Relaxed structures: Pm-3m RuAl(110) on Pm-3m Ti3AlN(100)

4 cells of RuAl(110) on 3 of Ti3AlN(100), with [001] along [011]; the film is strained by +3.5% and −2.4% in the plane and +0.3% along its normal. The learned potential PET-MAD placed the film on the substrate, for up to three pairs of terminations. DFT then relaxed up to 6 Å on each side of the interface, with the rest of the substrate held and the rest of the film rigid, and the same atoms of each slab alone.

The interface (33 Al, 9 N, 24 Ru and 27 Ti atoms), relaxed in r2SCAN+rVV10:
93
Lattice="4.1096 4.1096 0 -8.2193 4.1096 0 0 0 38.4" pbc="T T F"
N -2.056 2.054 7.658
N 2.054 2.054 7.658
N -2.056 6.164 7.658
Ti -4.113 2.057 7.991
Ti -0.003 2.057 7.991
Ti -6.168 4.109 7.994
Ti -2.058 4.109 7.994
Ti 2.051 4.109 7.994
Ti -4.113 6.166 7.991
Al -0.001 0.002 9.85
Al -4.111 4.112 9.85
Al -0.001 4.112 9.85
Ti -2.057 2.058 9.858
Ti 2.052 2.058 9.858
Ti -2.057 6.167 9.858
N -2.058 2.055 11.909
Ti -0.005 2.052 11.906
N 2.051 2.056 11.909
Ti -6.165 4.111 11.907
Ti -2.056 4.111 11.907
Ti 2.054 4.111 11.907
Ti -4.115 6.162 11.906
N -2.058 6.165 11.909
Ti -0.005 6.162 11.906
Ti -2.052 2.05 13.953
Ti 2.05 2.054 13.953
Al -4.111 4.108 13.97
Al -0.003 4.109 13.957
Ti -2.056 6.161 13.977
Al -4.109 8.216 13.957
N -2.067 2.063 16.005
Ti 0.001 2.051 15.984
Ti -6.17 4.094 16.016
Ti -2.05 4.119 16.014
Ti 2.055 4.106 15.981
N -6.152 6.149 16.004
Ti -4.098 6.163 16.015
Ti -0.011 6.159 16.013
N -2.055 6.161 16.093
Al -0.107 0.1 17.99
Ti -2.122 2.127 18.045
Al 0.109 4.002 17.99
Ti -6.1 6.089 18.049
Al -4.109 4.107 18.059
Ti -2.049 6.158 18.237
Ru 0.01 2.046 19.817
Ru 2.063 4.1 19.809
Ru -5.093 3.099 20.231
Ru -3.102 5.099 20.231
Al -0.535 4.645 20.422
Al -3.553 7.666 20.418
Al -2.568 2.57 20.54
Al -5.627 5.628 20.537
Al -1.017 1.018 22.267
Al 1.04 3.071 22.265
Ru -1.5 3.582 22.439
Ru -6.696 4.617 22.436
Ru 0.528 5.61 22.439
Al -2.043 6.155 22.384
Ru -4.614 6.698 22.436
Al -4.098 4.099 22.455
Ru 0.013 2.045 24.444
Ru 2.067 4.099 24.444
Al -2.56 2.561 24.528
Ru -5.133 3.065 24.505
Al -0.499 4.61 24.543
Ru -3.062 5.134 24.505
Al -5.635 5.637 24.526
Al -3.587 7.698 24.541
Al -1.016 1.017 26.598
Al 1.039 3.072 26.598
Ru -1.529 3.586 26.612
Al -4.098 4.1 26.598
Ru -6.666 4.613 26.612
Ru 0.526 5.64 26.612
Al -2.043 6.154 26.598
Ru -4.611 6.668 26.612
Ru 0.013 2.044 28.687
Al -2.556 2.558 28.711
Ru -5.124 3.071 28.687
Ru 2.068 4.099 28.687
Al -0.501 4.613 28.711
Ru -3.069 5.126 28.687
Al -5.638 5.64 28.711
Al -3.583 7.695 28.711
Al -1.013 1.018 30.777
Al 1.042 3.073 30.777
Ru -1.525 3.586 30.781
Al -4.095 4.1 30.777
Ru -6.662 4.613 30.781
Ru 0.53 5.641 30.781
Al -2.04 6.155 30.777
Ru -4.607 6.668 30.781

The strained slab of Pm-3m RuAl(110) alone (24 Al and 24 Ru atoms), relaxed in r2SCAN+rVV10:
48
Lattice="4.1096 4.1096 0 -8.2193 4.1096 0 0 0 24" pbc="T T F"
Ru 0.017 2.039 6.761
Al -2.551 2.553 6.76
Ru -5.12 3.066 6.761
Ru 2.072 4.094 6.761
Al -0.496 4.608 6.76
Ru -3.065 5.121 6.761
Al -5.633 5.635 6.76
Al -3.578 7.69 6.76
Al -1.01 1.011 8.85
Al 1.045 3.066 8.85
Ru -1.524 3.58 8.851
Al -4.092 4.093 8.85
Ru -6.661 4.607 8.851
Ru 0.531 5.635 8.851
Al -2.037 6.148 8.85
Ru -4.606 6.662 8.851
Ru 0.017 2.039 10.94
Al -2.552 2.553 10.945
Ru -5.12 3.066 10.94
Ru 2.072 4.094 10.94
Al -0.497 4.608 10.945
Ru -3.065 5.121 10.94
Al -5.634 5.635 10.945
Al -3.579 7.69 10.945
Al -1.011 1.011 13.042
Al 1.044 3.066 13.042
Al -4.093 4.093 13.042
Al -2.038 6.148 13.042
Ru -1.524 3.579 13.057
Ru -6.661 4.607 13.057
Ru 0.531 5.634 13.057
Ru -4.606 6.662 13.057
Ru 0.018 2.038 15.132
Ru -5.119 3.065 15.132
Ru 2.073 4.093 15.132
Ru -3.064 5.12 15.132
Al -2.551 2.552 15.156
Al -0.496 4.607 15.156
Al -5.633 5.634 15.156
Al -3.578 7.689 15.156
Al -1.008 1.012 17.222
Al 1.047 3.067 17.222
Ru -1.52 3.579 17.226
Al -4.09 4.094 17.222
Ru -6.657 4.607 17.226
Ru 0.535 5.634 17.226
Al -2.035 6.149 17.222
Ru -4.602 6.662 17.226

The interface (33 Al, 9 N, 24 Ru and 27 Ti atoms), relaxed in r2SCAN+rVV10:
93
Lattice="4.1096 4.1096 0 -8.2193 4.1096 0 0 0 38.4" pbc="T T F"
Ti -2.058 2.057 7.644
Ti 2.052 2.057 7.644
Ti -2.058 6.167 7.644
Al 0.002 0.002 7.708
Al -4.108 4.112 7.708
Al 0.002 4.112 7.708
N -2.054 2.055 9.651
Ti -0.001 2.054 9.662
Ti -6.163 4.11 9.664
Ti -2.054 4.11 9.664
Ti 2.056 4.11 9.664
N -6.163 6.164 9.651
Ti -4.111 6.164 9.662
N -2.054 6.164 9.651
Ti -0.001 6.164 9.662
Al 0.002 0.001 11.722
Ti -2.053 2.056 11.702
Ti 2.057 2.056 11.702
Al -4.108 4.111 11.722
Al 0.002 4.111 11.722
Ti -2.053 6.166 11.702
N -2.053 2.056 13.702
Ti -4.12 2.062 13.796
Ti 0.016 2.062 13.782
Ti -6.189 4.106 13.758
Ti -2.051 4.124 13.78
Ti 2.066 4.1 13.793
Ti -4.111 6.141 13.761
N -6.159 6.163 13.772
N -2.056 6.168 13.772
Ti -2.041 2.071 15.725
Al -4.128 4.106 15.825
Al -4.111 8.202 15.825
Al 0.003 4.112 15.86
Ti -6.122 6.078 15.861
Ti -2.147 6.201 15.861
N -2.084 2.025 17.681
N 2.021 2.032 17.934
N -2.076 6.128 17.935
Ti -4.08 2.147 17.994
Ti -0.066 2.08 17.964
Ti -2.03 4.039 17.965
Ti 2.148 4.141 17.993
Ti -6.386 4.053 18.142
Ti -4.164 5.941 18.143
Ru -0.436 0.384 19.96
Ru 1.635 2.42 19.997
Ru -3.725 3.665 19.962
Ru -1.691 5.741 19.998
Al -1.048 3.057 20.339
Al 0.978 5.087 20.323
Al -6.17 4.086 20.669
Al -4.132 6.156 20.669
Al 0.463 1.531 22.34
Ru -2.086 2.022 22.328
Al -4.627 2.519 22.342
Al 2.52 3.59 22.342
Ru -0.028 4.079 22.337
Al -2.576 4.571 22.34
Ru -5.172 5.126 22.565
Ru -3.092 7.154 22.564
Ru -0.552 0.497 24.479
Ru 1.492 2.562 24.49
Al -1.06 3.047 24.485
Ru -3.61 3.557 24.479
Al 1.004 5.113 24.488
Ru -1.547 5.599 24.489
Al -6.189 4.081 24.607
Al -4.136 6.138 24.608
Al 0.486 1.512 26.61
Ru -2.082 2.026 26.625
Al -4.651 2.54 26.61
Al 2.541 3.567 26.61
Ru -0.027 4.081 26.625
Al -2.596 4.595 26.61
Ru -5.164 5.108 26.625
Ru -3.11 7.163 26.625
Ru -0.54 0.484 28.7
Ru 1.515 2.539 28.7
Al -1.054 3.053 28.724
Ru -3.622 3.567 28.7
Al -6.191 4.081 28.724
Al 1.001 5.108 28.724
Ru -1.568 5.622 28.7
Al -4.136 6.136 28.724
Al 0.489 1.513 30.79
Ru -2.078 2.026 30.794
Al -4.648 2.541 30.79
Al 2.544 3.568 30.79
Ru -0.023 4.081 30.794
Al -2.594 4.596 30.79
Ru -5.16 5.108 30.794
Ru -3.105 7.163 30.794
